Relaxed surfaces of MoFeB (Pnma)

Miller indices refer to the conventional cell with roughly a = 5.8 Å, b = 3.1 Å, c = 6.9 Å. A slab's termination, or an adsorbate's site, needn't be the most stable one. Unless it was free, the lattice is the bulk crystal's, which may come from another functional.

A (210) slab with F added as an adsorbate (32 B, 1 F, 32 Fe and 32 Mo atoms, net moment 0.4 μB), relaxed in RPBE with the first 48 atoms held:
97
Lattice="11.0128 0 0 -2.4874 10.7486 0 0 0 22.2468" pbc="T T F"
B -0.27 3.517 6.162
B 6.307 4.854 6.16
B 3.993 8.891 6.162
B -0.443 10.229 6.16
Mo 1.252 1.773 6.406
Mo 8.334 3.776 6.4
Mo 5.514 7.147 6.406
Mo 1.584 9.151 6.4
Fe 3.653 0.932 6.586
Fe 9.713 1.631 6.605
Fe 7.916 6.306 6.586
Fe 2.963 7.005 6.605
Fe 5.964 0.132 6.726
Fe 4.255 4.926 6.706
Fe -0.786 5.506 6.726
Fe 8.518 10.301 6.706
B 7.645 1.455 7.058
Mo 5.719 2.799 7.083
B 3.343 2.982 7.074
Mo 1.612 4.549 7.091
B 0.895 6.829 7.058
Mo -1.031 8.173 7.083
B 7.606 8.356 7.074
Mo 5.875 9.923 7.091
B 0.22 0.997 8.264
B 8.837 4.925 8.253
B 4.483 6.372 8.264
B 2.087 10.299 8.253
Mo -0.491 3.305 8.454
Mo 6.466 5.109 8.47
Mo 3.772 8.679 8.454
Mo -0.284 10.483 8.47
Fe 1.94 2.354 8.69
Fe 7.929 2.937 8.702
Fe 6.202 7.728 8.69
Fe 1.179 8.311 8.702
Fe 9.214 0.921 8.805
Fe 4.194 1.547 8.817
Fe 2.464 6.295 8.805
Fe 8.457 6.921 8.817
Mo 6.606 0.633 9.186
Mo 3.904 4.147 9.175
Mo -0.144 6.007 9.186
Mo 8.167 9.521 9.175
B 5.902 2.924 9.381
B 1.516 4.337 9.379
B -0.848 8.299 9.381
B 5.779 9.711 9.379
B 2.748 1.036 10.373
B 9.374 2.447 10.364
B 7.006 6.421 10.371
B 2.623 7.821 10.363
Mo 0.361 1.221 10.57
Mo 8.667 4.744 10.556
Mo 4.626 6.596 10.57
Mo 1.918 10.113 10.561
Fe 0.072 3.825 10.925
Fe 6.068 4.452 10.939
Fe 4.33 9.196 10.921
Fe -0.693 9.829 10.943
Fe 7.351 2.431 11.041
Fe 0.596 7.809 11.044
Fe 2.322 3.019 11.068
Fe 6.591 8.408 11.095
Mo 8.826 0.244 11.274
Mo 4.754 2.065 11.292
Mo 2.066 5.635 11.274
Mo 9.009 7.452 11.284
B 6.447 0.446 11.486
B 4.051 4.375 11.485
B -0.303 5.822 11.485
B 8.295 9.724 11.511
B 5.181 7.772 12.623
Mo 2.658 0.812 12.663
B 0.917 2.357 12.697
Mo 9.573 2.591 12.653
B 7.639 3.917 12.698
Mo 6.933 6.206 12.658
Mo 2.805 7.943 12.661
B 0.87 9.281 12.709
Fe -0.014 0.407 13.007
Fe 9.333 5.233 12.988
Fe 4.282 5.826 13.039
Fe 2.58 10.604 13.013
Fe 5.57 3.743 13.135
Fe -1.21 9.105 13.137
Fe 4.912 9.815 13.131
Fe 0.629 4.427 13.154
Mo 6.948 1.604 13.337
Mo 3.021 3.595 13.344
Mo 0.215 6.968 13.338
B 8.986 0.57 13.545
B 4.543 1.849 13.58
B 2.235 5.887 13.588
B 8.861 7.187 13.553
Mo 7.282 8.941 13.604
F 6.928 8.73 15.456

A (210) slab (32 B, 32 Fe and 32 Mo atoms), relaxed in RPBE with the first 48 atoms held:
96
Lattice="11.0128 0 0 -2.4874 10.7486 0 0 0 22.2468" pbc="T T F"
B -0.27 3.517 6.162
B 6.307 4.854 6.16
B 3.993 8.891 6.162
B -0.443 10.229 6.16
Mo 1.252 1.773 6.406
Mo 8.334 3.776 6.4
Mo 5.514 7.147 6.406
Mo 1.584 9.151 6.4
Fe 3.653 0.932 6.586
Fe 9.713 1.631 6.605
Fe 7.916 6.306 6.586
Fe 2.963 7.005 6.605
Fe 5.964 0.132 6.726
Fe 4.255 4.926 6.706
Fe -0.786 5.506 6.726
Fe 8.518 10.301 6.706
B 7.645 1.455 7.058
Mo 5.719 2.799 7.083
B 3.343 2.982 7.074
Mo 1.612 4.549 7.091
B 0.895 6.829 7.058
Mo -1.031 8.173 7.083
B 7.606 8.356 7.074
Mo 5.875 9.923 7.091
B 0.22 0.997 8.264
B 8.837 4.925 8.253
B 4.483 6.372 8.264
B 2.087 10.299 8.253
Mo -0.491 3.305 8.454
Mo 6.466 5.109 8.47
Mo 3.772 8.679 8.454
Mo -0.284 10.483 8.47
Fe 1.94 2.354 8.69
Fe 7.929 2.937 8.702
Fe 6.202 7.728 8.69
Fe 1.179 8.311 8.702
Fe 9.214 0.921 8.805
Fe 4.194 1.547 8.817
Fe 2.464 6.295 8.805
Fe 8.457 6.921 8.817
Mo 6.606 0.633 9.186
Mo 3.904 4.147 9.175
Mo -0.144 6.007 9.186
Mo 8.167 9.521 9.175
B 5.902 2.924 9.381
B 1.516 4.337 9.379
B -0.848 8.299 9.381
B 5.779 9.711 9.379
B 2.747 1.037 10.369
B 9.374 2.449 10.367
B 7.009 6.411 10.369
B 2.624 7.824 10.366
Mo 0.36 1.226 10.573
Mo 8.67 4.74 10.561
Mo 4.622 6.601 10.574
Mo 1.92 10.115 10.561
Fe 0.071 3.827 10.928
Fe 6.063 4.451 10.942
Fe 4.333 9.202 10.929
Fe -0.688 9.825 10.942
Fe 7.348 2.436 11.044
Fe 0.597 7.81 11.044
Fe 2.323 3.019 11.057
Fe 6.585 8.394 11.058
Mo 8.811 0.264 11.276
Mo 4.754 2.069 11.293
Mo 2.062 5.638 11.277
Mo 9.016 7.443 11.293
B 6.438 0.448 11.494
B 4.045 4.377 11.484
B -0.311 5.822 11.494
B 8.307 9.75 11.484
Mo 2.652 0.822 12.657
B 0.921 2.391 12.676
Mo 9.559 2.576 12.664
B 7.631 3.918 12.689
Mo 6.914 6.197 12.657
B 5.184 7.765 12.675
Mo 2.808 7.95 12.664
B 0.881 9.292 12.689
Fe 0.008 0.446 13.041
Fe 9.312 5.242 13.019
Fe 4.27 5.822 13.044
Fe 2.563 10.616 13.021
Fe 5.561 3.743 13.142
Fe -1.188 9.116 13.142
Fe 0.611 4.443 13.158
Fe 4.873 9.816 13.16
Mo 6.942 1.598 13.347
Mo 3.01 3.599 13.34
Mo 0.192 6.973 13.347
Mo 7.273 8.972 13.341
B 8.97 0.519 13.586
B 4.534 1.856 13.585
B 2.219 5.894 13.588
B 8.796 7.231 13.585
